Relaxed structures: amorphous Si42La36Al22 oxynitride with 20% N

A learned potential made each cell by melting and quenching, and set its density. DFT then relaxed only the atoms.

A cell of the glass (Al7La11N10O38Si13), relaxed in r2SCAN:
79
Lattice="10.3152 0 0 0 10.3152 0 0 0 10.3152" pbc="T T T"
Al 0.772 8.494 0.082
N 4.295 7.68 0.742
O 3.516 4.974 0.844
Si 6.017 7.75 0.853
O 3.336 10.225 1.108
La 5.414 3.376 1.236
Si 7.213 0.12 1.43
N 0.986 4.026 1.391
La 1.536 1.279 1.542
N 5.868 9.398 1.463
La 9.55 5.825 1.593
O 0.608 9.354 1.581
O 6.918 1.689 1.746
Si 4.182 9.025 1.805
O 6.797 6.747 1.867
Si 2.518 4.378 2.006
O 3.247 2.932 2.416
O 8.038 4.511 2.563
O 8.223 10.025 2.626
Al 9.841 9.502 2.959
Al 6.817 5.616 3.174
O 2.484 5.281 3.341
O 9.725 7.694 3.348
O 3.884 8.634 3.314
O 5.502 4.544 3.413
N 0.102 0.803 3.684
La 8.348 2.194 3.842
O 10.157 3.624 4.313
O 7.461 6.615 4.615
La 2.039 7.164 4.673
O 1.903 9.507 4.699
Si 8.995 7.342 4.793
La 3.926 3.71 4.864
Si 1.132 0.592 4.998
O 5.717 1.612 5.156
O 2.319 1.721 5.268
La 4.18 9.919 5.251
O 8.894 8.848 5.377
Si 9.677 4.491 5.537
N 9.922 6.182 5.57
O 8.009 4.128 5.695
O 4.013 7.69 5.986
Al 7.068 5.576 6.089
N 8.186 1.069 6.244
O 5.349 5.44 6.164
O 2.759 5.469 6.25
Si 6.53 1.083 6.477
N 0.444 0.257 6.618
Si 9.099 10.007 6.582
Si 4.064 6.297 6.845
O 10.239 3.946 6.991
O 5.819 10.043 7.04
O 1.397 8.019 7.099
O 4.028 3.213 7.343
O 2.982 10.236 7.477
La 1.877 2.453 7.628
Si 1.493 9.545 7.594
O 6.32 2.151 7.725
O 7.613 5.859 7.705
O 8.821 9.114 7.886
La 0.287 6.272 8.082
La 8.296 3.276 8.268
Si 5.117 3.002 8.519
N 4.321 6.47 8.493
Al 6.158 6.041 8.797
O 1.704 4.453 8.99
La 4.69 9.694 9.138
O 1.19 9.678 9.189
N 6.073 4.195 9.296
Al 8.193 8.678 9.433
O 4.501 1.953 9.618
N 6.671 7.67 9.622
O 0.475 2.265 9.688
O 9.55 4.636 9.815
Si 0.674 3.838 10.079
Al 3.353 6.416 10.094
O 9.517 7.696 10.114
O 1.682 7.014 10.152
O 7.855 10.215 10.264

A cell of the glass (Al7La11N10O40Si14), relaxed in r2SCAN:
82
Lattice="10.4393 0 0 0 10.4393 0 0 0 10.4393" pbc="T T T"
O 5.043 4.082 0.03
Al 1.484 2.583 0.08
Si 9.53 4.727 0.051
Si 5.186 10.203 0.153
O 6.834 10.162 0.243
O 0.613 1.068 0.346
O 8.232 3.833 0.526
O 0.429 3.88 0.627
O 1.717 6.616 0.628
N 9.377 6.292 0.714
Si 4.459 2.689 0.784
Si 0.238 7.404 0.786
O 2.322 9.555 0.896
O 2.863 2.996 1.102
O 6.128 7.12 1.172
O 4.9 9.65 1.734
La 6.639 4.686 1.937
O 5.397 2.521 2.1
Si 5.739 8.263 2.236
O 8.463 1.64 2.253
O 0.386 8.039 2.316
La 1.86 4.889 2.608
O 7.037 8.872 2.987
O 4.1 4.95 3.145
La 2.468 9.159 3.232
O 4.602 7.767 3.289
La 6.386 0.653 3.488
Si 9.212 2.06 3.593
La 9.038 7.687 3.767
O 0.332 1.604 3.851
O 9.21 3.712 3.859
O 7.325 5.89 3.871
Al 4.298 6.315 4.209
O 2.607 6.723 4.516
O 4.024 0.199 4.586
O 2.175 3.199 4.575
O 8.361 1.258 4.704
N 0.157 5.853 4.781
O 6.413 3.554 4.859
O 0.776 8.469 5.018
Si 1.01 2.257 5.22
Si 6.799 5.137 5.226
Si 9.674 4.545 5.265
Si 1.278 6.956 5.472
La 4.238 3.217 5.552
N 5.302 5.866 5.684
O 8.501 8.822 5.698
N 6.257 10.423 5.979
N 10.424 3.28 6.146
Si 4.556 10.234 6.122
O 1.424 1.073 6.251
N 8.226 4.944 6.254
O 4.083 8.677 6.5
Si 7.289 9.287 6.686
La 7.882 2.108 6.779
Al 5.04 7.213 6.935
O 1.523 7.086 7.074
N 4.026 1.042 7.211
O 6.54 7.983 7.319
La 10.292 8.997 7.355
Al 2.297 1.096 7.794
O 4.862 3.532 7.821
Si 8.506 5.517 7.911
Al 0.118 3.138 7.992
O 8.995 7.055 8.011
O 8.124 9.835 8
O 9.626 1.683 8.281
O 4.486 6.331 8.407
Al 5.056 1.864 8.509
O 6.779 1.908 8.697
O 1.722 2.598 8.712
O 7.039 5.461 8.705
N 9.639 4.536 8.751
O 1.764 10.16 8.776
Al 5.372 4.849 8.857
La 2.837 7.734 9.272
La 7.484 7.97 9.646
O 4.77 9.015 9.593
N 0.042 8.724 10.098
N 4.522 1.311 10.218
La 8.422 1.426 10.289
Si 1.128 10.017 10.352

A cell of the glass (Al7La11N10O38Si13), relaxed in r2SCAN:
79
Lattice="10.3152 0 0 0 10.3152 0 0 0 10.3152" pbc="T T T"
Si 8.601 5.653 0.004
O 6.351 2.511 0.058
Al 2.693 9.763 0.25
Al 9.752 8.587 0.417
O 4.036 8.865 0.898
O 2.57 1.011 1.16
O 10.28 1.176 1.169
La 8.584 2.581 1.255
Si 4.067 5.632 1.385
O 2.413 5.828 1.519
O 8.164 5.582 1.605
La 4.846 1.856 1.865
O 4.342 4.148 1.974
Si 1.223 0.964 2.122
O 6.308 8.722 2.16
N 9.074 9.053 2.151
O 4.786 6.664 2.396
O 7.126 0.833 2.459
O 0.012 4.578 2.558
Al 4.554 8.472 2.572
Si 7.565 9.587 2.696
Al 1.37 5.725 2.917
Si 9.16 5.695 2.915
N 1.372 9.722 2.942
O 4.092 0.002 3.237
O 1.251 2.159 3.289
N 0.007 6.968 3.255
Si 10.283 8.719 3.327
O 8.886 2.47 3.669
O 3.439 8.193 4.027
Si 2.768 9.727 4.012
O 5.384 2.56 4.091
O 8.118 5.324 4.108
Si 0.045 2.676 4.32
O 7.49 9.396 4.348
O 2.265 5.678 4.401
La 4.333 4.595 4.45
La 7.094 1.548 4.998
N 10.031 9.145 5.021
O 0.155 3.983 5.244
O 0.005 1.521 5.54
Si 7.629 5.74 5.643
Si 8.435 8.764 5.602
N 2.322 10.168 5.589
O 5.997 5.739 5.722
Si 0.64 0.023 5.913
La 0.493 6.282 5.93
N 8.444 7.156 5.973
O 2.986 3.3 6.072
O 5.236 10.018 6.231
La 3.879 7.839 6.333
O 8.082 4.576 6.72
N 7.859 9.801 6.859
O 3.74 5.583 7.12
La 3.787 1.364 7.197
O 6.12 2.427 7.414
Si 2.776 4.256 7.395
Si 6.27 9.519 7.38
O 1.842 7.734 7.532
La 9.805 3.205 7.58
N 0.301 10.3 7.577
N 1.23 4.768 7.832
O 5.768 8.014 7.784
La 5.758 4.718 8.226
Al 8.95 10.202 8.332
Al 1.492 9.258 8.411
O 3.61 3.425 8.542
O 6.022 0.045 8.786
O 3.042 10.078 8.804
O 8.479 1.528 8.85
Al 6.729 1.674 8.898
O 7.248 6.069 9.547
La 1.77 6.351 9.58
O 8.482 9.135 9.653
O 9.143 4.223 9.815
O 4.383 5.98 10.139
La 6.106 8.054 10.16
N 1.175 8.792 10.17
O 9.76 6.787 10.308

A cell of the glass (Al7La12N9O39Si12), relaxed in r2SCAN:
79
Lattice="10.3408 0 0 0 10.3408 0 0 0 10.3408" pbc="T T T"
O 3.93 7.544 0.149
Si 7.719 5.914 0.428
O 0.258 1.957 0.59
O 4.541 2.959 0.631
La 8.057 2.436 0.651
O 6.889 4.583 0.763
N 6.891 7.33 0.862
O 2.445 4.821 0.98
O 9.275 5.952 1.002
La 4.697 9.565 1.026
O 0.884 7.37 1.842
O 8.391 0.326 1.932
La 4.667 5.688 1.903
La 0.251 9.784 1.933
O 6.052 1.362 2.047
Si 4.647 2.291 2.102
O 3.465 1.204 2.345
Si 9.89 6.654 2.378
La 0.755 3.392 2.494
Si 7.218 7.756 2.482
O 8.786 3.182 2.659
O 8.878 7.938 2.708
Si 7.089 0.3 2.886
N 6.332 9.131 2.942
O 4.807 3.529 3.139
N 10.039 5.467 3.49
O 6.805 6.479 3.462
O 1.918 9.082 3.487
O 3.892 6.968 3.706
O 0.707 1.618 4.13
O 2.166 4.544 4.176
O 7.363 0.961 4.327
Al 2.424 7.668 4.445
La 8.019 4.348 4.52
La 2.681 0.455 4.717
Si 0.82 5.303 4.764
O 4.801 1.23 5.02
La 4.002 3.704 5.39
N 1.13 6.794 5.426
La 5.606 7.518 5.372
Si 6.327 1.367 5.526
O 0.049 4.052 5.532
Al 0.333 2.329 5.745
O 6.479 2.968 5.779
O 3.327 8.562 5.803
O 5.398 5.404 5.969
O 2.043 2.259 6.357
O 9.2 1.746 6.515
Al 10.317 7.589 6.657
O 8.562 7.916 6.714
N 6.668 0.478 6.948
O 8.33 4.79 6.961
N 0.959 9.083 7.181
Si 2.639 8.91 7.315
Si 8.117 1.236 7.609
Al 2.699 1.708 7.931
O 4.457 2.35 7.897
N 3.418 10.316 7.855
La 6.204 4.266 7.997
O 10.338 6.34 8.036
Al 5.149 0.665 8.108
O 5.492 7.478 8.061
Si 9.274 5.101 8.227
O 2.902 7.512 8.198
O 0.887 1.299 8.504
O 8.861 0.108 8.576
O 7.517 2.359 8.627
La 7.518 8.452 8.622
Al 0.257 10.001 8.58
Si 4.259 6.911 8.963
O 8.013 5.895 9.142
O 2.25 2.981 9.247
N 9.958 3.908 9.202
N 4.255 5.262 9.158
Si 0.632 2.627 9.471
O 5.787 10.248 9.596
La 1.346 6.673 10.025
Al 3.41 3.973 10.08
O 0.477 9.085 10.075

A cell of the glass (Al7La11N10O40Si14), relaxed in r2SCAN:
82
Lattice="10.4393 0 0 0 10.4393 0 0 0 10.4393" pbc="T T T"
O 0.518 4.039 0.101
Si 1.088 9.568 0.074
Si 6.45 3.913 0.157
La 0.983 6.327 0.172
O 0.029 8.561 0.74
O 7.679 7.739 0.828
O 9.592 1.373 0.935
N 3.09 5.003 0.985
O 4.18 1.326 1.071
O 1.737 10.353 1.345
La 3.963 9.44 1.425
O 6.113 4.143 1.743
La 1.874 2.421 2.08
O 9.785 6.437 2.228
O 2.522 7.333 2.204
Si 8.4 7.272 2.159
Si 3.111 5.804 2.471
Si 9.202 1.553 2.613
O 9.342 3.176 2.757
N 7.69 0.903 2.945
O 7.336 6.258 2.933
Si 6.112 5.198 3.032
O 5.638 9.208 2.988
La 5.579 2.015 3.097
O 4.712 6.05 3.054
O 8.587 8.53 3.19
La 0.625 8.934 3.176
N 0.167 0.971 3.497
Al 7.28 9.694 3.507
N 3.349 1.429 3.554
N 2.222 4.899 3.592
La 9.117 4.779 4.214
N 6.544 4.192 4.267
O 2.725 9.277 4.487
Si 3.152 0.458 4.873
La 4.818 8.161 5.011
Si 0.35 0.997 5.224
Si 2.075 5.286 5.194
O 6.904 9.515 5.248
O 4.559 0.027 5.627
O 0.531 5.648 5.619
O 10.355 9.858 5.618
O 5.716 2.241 5.773
Si 6.231 3.777 5.875
O 3.014 6.535 5.859
N 1.948 0.934 6.005
N 10.169 2.395 6.039
Al 6.223 0.58 6.191
O 2.574 4.178 6.34
O 8.551 6.587 6.279
O 7.958 1.016 6.584
O 7.782 3.637 6.652
N 5.434 4.959 6.759
Si 8.784 2.315 7.002
Al 10.099 6.248 7.039
La 8.552 9.073 6.963
Al 3.735 5.365 7.082
La 1.987 9.05 7.291
O 4.264 8.452 7.607
La 1.574 2.539 7.693
O 0.256 7.72 7.719
O 6.219 10.216 7.751
La 7.221 5.73 8.117
O 9.802 5.133 8.36
Si 4.953 9.618 8.506
O 7.44 7.861 8.567
N 9.312 2.268 8.702
O 3.1 5.6 8.727
O 3.941 0.455 8.813
O 0.469 0.224 9.405
O 3.48 3.133 9.42
Al 9.525 3.886 9.605
O 8.336 10.198 9.611
Si 9.403 0.936 9.811
O 2.222 8.692 9.768
Al 4.518 1.766 9.883
Si 3.737 4.693 9.933
O 5.395 4.948 9.86
Al 7.3 8.829 9.99
O 5.528 9.171 10.003
O 6.142 2.438 10.082
O 7.926 4.416 10.206

A cell of the glass (Al7La11N10O38Si13), relaxed in r2SCAN:
79
Lattice="10.3152 0 0 0 10.3152 0 0 0 10.3152" pbc="T T T"
Si 6.747 6.821 0.091
La 8.415 9.704 0.097
O 6.382 5.331 0.434
O 0.933 6.142 0.436
O 5.547 7.893 0.492
La 1.475 2.71 0.566
O 9.366 4.095 0.646
Si 2.629 6.095 0.566
O 8.146 7.393 0.67
O 1.188 10.049 0.699
N 3.12 4.584 1.222
N 3.946 9.908 1.427
N 2.966 7.463 1.569
Si 4.492 8.266 1.697
Al 2.091 9.145 1.973
O 8.781 10.144 2.234
Si 9.038 3.767 2.265
La 9.795 6.821 2.316
O 5.276 3.403 2.383
N 8.089 2.402 2.698
Si 3.727 3.906 2.655
N 0.325 3.61 2.787
Al 3.777 0.79 2.889
O 8.295 5.068 2.938
N 2.793 2.403 3.054
O 0.797 8.599 3.104
O 5.145 7.947 3.154
Si 8.839 0.997 3.324
Al 6.383 2.519 3.446
O 5.316 1.092 3.74
O 2.634 9.971 3.673
O 0.215 1.12 3.8
Si 1.189 2.618 3.784
O 8.145 7.795 3.913
O 3.82 4.838 4.012
La 6.513 5.931 4.394
Al 0.956 9.812 4.481
O 8.077 0.652 4.708
O 0.174 6.551 4.67
La 2.877 6.935 4.687
La 6.216 9.461 4.863
O 6.325 3.4 5.053
Si 9.222 7.548 5.158
O 1.386 3.034 5.334
O 9.929 8.99 5.5
O 5.114 7.269 5.824
La 3.832 2.558 5.924
O 1.419 0.325 6.135
N 8.297 6.541 6.113
La 10.222 4.76 6.307
O 4.056 0.247 6.4
O 2.658 8.369 6.465
O 8.525 2.98 6.572
Si 6.922 3.255 6.646
O 2.12 5.649 6.711
Si 2.654 9.922 6.925
La 9.36 0.663 6.973
O 6.896 9.831 7.03
O 6.588 4.715 7.328
N 5.901 2.162 7.429
Al 7.688 6.057 7.705
O 3.526 3.78 7.856
La 4.551 7.869 8.011
Si 6.407 0.688 8.071
Si 2.53 5.037 8.157
O 9.14 5.532 8.474
N 2.641 9.903 8.682
O 1.157 4.339 8.822
O 6.764 7.103 8.774
O 10.12 9.313 8.821
O 7.816 0.973 8.883
O 0.585 1.392 9.084
O 5.408 10.249 9.135
N 3.303 6.085 9.264
Si 1.079 10.175 9.365
La 5.031 3.786 9.758
Al 10.154 5.126 9.762
Al 3.895 0.295 9.976
O 3.614 1.974 10.286
